Relaxed structures from a DFT study of atomic N adsorbed on Mo(110) precovered with 16.9 Si per nm²

They can include metastable forms and reference structures, such as a clean host or a free molecule. Learned potentials proposed many of the starting structures, and made any amorphous part.

A slab (Mo64NSi19), relaxed in rev-vdW-DF2 with the first 32 atoms held:
84
Lattice="10.9074 0 0 -3.6358 10.2836 0 0 0 22.5" pbc="T T F"
Mo 0 0 6
Mo 2.727 0 6
Mo 5.454 0 6
Mo 8.181 0 6
Mo -0.909 2.571 6
Mo 1.818 2.571 6
Mo 4.545 2.571 6
Mo 7.272 2.571 6
Mo -1.818 5.142 6
Mo 0.909 5.142 6
Mo 3.636 5.142 6
Mo 6.363 5.142 6
Mo -2.727 7.713 6
Mo 0 7.713 6
Mo 2.727 7.713 6
Mo 5.454 7.713 6
Mo 0.909 1.285 8.226
Mo 3.636 1.285 8.226
Mo 6.363 1.285 8.226
Mo 9.089 1.285 8.226
Mo 0 3.856 8.226
Mo 2.727 3.856 8.226
Mo 5.454 3.856 8.226
Mo 8.181 3.856 8.226
Mo -0.909 6.427 8.226
Mo 1.818 6.427 8.226
Mo 4.545 6.427 8.226
Mo 7.272 6.427 8.226
Mo -1.818 8.998 8.226
Mo 0.909 8.998 8.226
Mo 3.636 8.998 8.226
Mo 6.363 8.998 8.226
Mo 5.451 0.014 10.44
Mo -0.899 2.564 10.417
Mo 1.84 2.554 10.445
Mo 7.286 2.588 10.44
Mo 0.911 5.141 10.426
Mo 3.639 5.141 10.444
Mo 9.078 5.133 10.446
Mo 2.715 7.708 10.434
Mo 5.46 7.713 10.446
Mo 4.558 10.273 10.402
Mo 4.542 2.558 10.474
Mo 6.375 5.148 10.479
Mo -2.725 7.712 10.513
Mo -0.024 7.707 10.466
Mo -3.607 10.264 10.463
Mo -0.897 10.275 10.521
Mo 9.111 1.232 12.604
Mo 0.941 1.282 12.616
Mo 6.416 1.269 12.609
Mo 0.036 3.842 12.606
Mo 2.728 3.855 12.633
Mo 4.535 6.441 12.637
Mo 0.94 8.985 12.643
Mo 3.626 9.004 12.621
Mo 6.357 8.979 12.636
Mo 5.5 3.849 12.678
Mo 8.237 3.81 12.693
Mo -0.919 6.378 12.663
Mo 1.802 6.404 12.681
Mo 7.293 6.404 12.746
Mo 3.709 1.286 12.843
Mo -1.767 8.97 12.91
Si 9.805 2.659 14.603
Si 5.314 0.129 14.682
Si 10.444 0.337 14.745
Si 5.565 5.5 14.744
Si -0.119 7.837 14.691
Si 7.728 0.384 14.759
Si 2.05 0.7 14.837
Si 6.789 2.78 14.81
Si 1.27 3.086 14.801
Si 4.049 3.29 14.754
Si 0.265 5.444 14.843
Si 3.022 5.552 14.775
Si 2.313 8.03 14.79
Si 7.295 8.133 14.846
Si 4.787 8.199 14.763
Si 8.705 5.416 14.889
N 8.37 3.654 14.971
Si -1.739 8.967 16.065
Si 3.933 1.426 16.182
Si 7.082 6.322 16.409

A slab (Mo64NSi19), relaxed in rev-vdW-DF2 with the first 32 atoms held:
84
Lattice="10.9074 0 0 -3.6358 10.2836 0 0 0 22.5" pbc="T T F"
Mo 0 0 6
Mo 2.727 0 6
Mo 5.454 0 6
Mo 8.181 0 6
Mo -0.909 2.571 6
Mo 1.818 2.571 6
Mo 4.545 2.571 6
Mo 7.272 2.571 6
Mo -1.818 5.142 6
Mo 0.909 5.142 6
Mo 3.636 5.142 6
Mo 6.363 5.142 6
Mo -2.727 7.713 6
Mo 0 7.713 6
Mo 2.727 7.713 6
Mo 5.454 7.713 6
Mo 0.909 1.285 8.226
Mo 3.636 1.285 8.226
Mo 6.363 1.285 8.226
Mo 9.089 1.285 8.226
Mo 0 3.856 8.226
Mo 2.727 3.856 8.226
Mo 5.454 3.856 8.226
Mo 8.181 3.856 8.226
Mo -0.909 6.427 8.226
Mo 1.818 6.427 8.226
Mo 4.545 6.427 8.226
Mo 7.272 6.427 8.226
Mo -1.818 8.998 8.226
Mo 0.909 8.998 8.226
Mo 3.636 8.998 8.226
Mo 6.363 8.998 8.226
Mo 5.446 0.002 10.439
Mo -0.898 2.559 10.419
Mo 7.276 2.567 10.414
Mo 0.912 5.148 10.429
Mo 3.648 5.138 10.429
Mo -1.822 5.152 10.441
Mo 2.734 7.702 10.423
Mo 4.553 10.279 10.416
Mo 2.715 0.004 10.524
Mo 1.827 2.568 10.454
Mo 4.545 2.55 10.456
Mo 6.373 5.142 10.472
Mo -2.727 7.712 10.527
Mo -0.014 7.73 10.46
Mo 5.47 7.698 10.455
Mo -3.617 10.271 10.482
Mo 6.396 1.271 12.635
Mo 2.727 3.837 12.605
Mo 8.207 3.831 12.604
Mo 0.006 3.869 12.629
Mo -0.87 6.412 12.649
Mo 1.856 6.419 12.637
Mo 3.634 8.983 12.593
Mo 6.342 9.008 12.64
Mo 0.9 1.307 12.663
Mo 9.08 1.303 12.66
Mo 5.472 3.812 12.682
Mo 4.583 6.408 12.653
Mo 0.928 9.009 12.652
Mo 3.671 1.28 12.775
Mo 7.298 6.383 12.822
Mo -1.788 8.965 12.916
Si 7.799 0.179 14.724
Si 6.937 2.833 14.691
Si 1.248 3.083 14.726
Si 8.944 5.233 14.668
Si -0.228 7.839 14.718
Si 4.845 8.036 14.707
Si 5.298 0.379 14.752
Si 10.344 0.432 14.801
Si 2.047 0.645 14.838
Si 9.491 2.86 14.798
Si 0.552 5.469 14.755
Si 3.121 6.119 14.831
Si 7.295 8.16 14.836
Si 2.148 8.331 14.844
Si 3.693 3.395 14.92
Si 5.597 5.173 14.86
N 4.029 4.944 15.762
Si 7.303 6.148 16.136
Si -1.82 8.964 16.12
Si 3.817 1.476 16.231

A slab (Mo64NSi19), relaxed in rev-vdW-DF2 with the first 32 atoms held:
84
Lattice="10.9074 0 0 -3.6358 10.2836 0 0 0 22.5" pbc="T T F"
Mo 0 0 6
Mo 2.727 0 6
Mo 5.454 0 6
Mo 8.181 0 6
Mo -0.909 2.571 6
Mo 1.818 2.571 6
Mo 4.545 2.571 6
Mo 7.272 2.571 6
Mo -1.818 5.142 6
Mo 0.909 5.142 6
Mo 3.636 5.142 6
Mo 6.363 5.142 6
Mo -2.727 7.713 6
Mo 0 7.713 6
Mo 2.727 7.713 6
Mo 5.454 7.713 6
Mo 0.909 1.285 8.226
Mo 3.636 1.285 8.226
Mo 6.363 1.285 8.226
Mo 9.089 1.285 8.226
Mo 0 3.856 8.226
Mo 2.727 3.856 8.226
Mo 5.454 3.856 8.226
Mo 8.181 3.856 8.226
Mo -0.909 6.427 8.226
Mo 1.818 6.427 8.226
Mo 4.545 6.427 8.226
Mo 7.272 6.427 8.226
Mo -1.818 8.998 8.226
Mo 0.909 8.998 8.226
Mo 3.636 8.998 8.226
Mo 6.363 8.998 8.226
Mo -0.896 2.573 10.417
Mo 1.828 2.562 10.446
Mo 7.288 2.559 10.423
Mo 3.653 5.13 10.447
Mo -1.812 5.156 10.438
Mo 0.932 5.159 10.444
Mo 2.719 7.685 10.444
Mo 5.466 7.707 10.446
Mo 1.806 10.273 10.438
Mo 4.547 10.271 10.417
Mo 2.719 0.002 10.521
Mo 10.901 0.005 10.474
Mo 4.544 2.552 10.463
Mo 6.38 5.149 10.463
Mo -0.015 7.723 10.462
Mo 8.176 7.719 10.521
Mo 6.388 1.232 12.622
Mo 8.239 3.85 12.622
Mo 0.015 3.863 12.605
Mo 3.635 8.982 12.605
Mo 0.911 1.328 12.664
Mo 9.079 1.293 12.67
Mo 2.761 3.824 12.651
Mo 5.542 3.794 12.65
Mo -0.885 6.435 12.677
Mo 1.837 6.414 12.664
Mo 4.587 6.406 12.65
Mo 0.91 8.974 12.677
Mo 6.323 8.982 12.664
Mo 3.686 1.254 12.774
Mo 7.318 6.39 12.774
Mo -1.86 9.028 12.797
Si 3.335 5.355 14.64
Si 7.777 0.26 14.727
Si 10.405 0.355 14.739
Si 7.098 2.694 14.676
Si 9.619 2.865 14.727
Si -0.456 8.035 14.695
Si 5.277 0.202 14.759
Si 4.196 3.135 14.753
Si 1.14 3.178 14.83
Si 8.84 5.241 14.759
Si 5.715 5.282 14.753
Si 0.356 5.509 14.826
Si 2.197 8.111 14.825
Si 4.656 8.15 14.829
Si 2.034 0.825 14.889
Si 7.173 8.091 14.889
N 1.935 6.345 15.088
Si -1.981 9.114 16.207
Si 3.9 1.401 16.322
Si 7.251 6.139 16.322
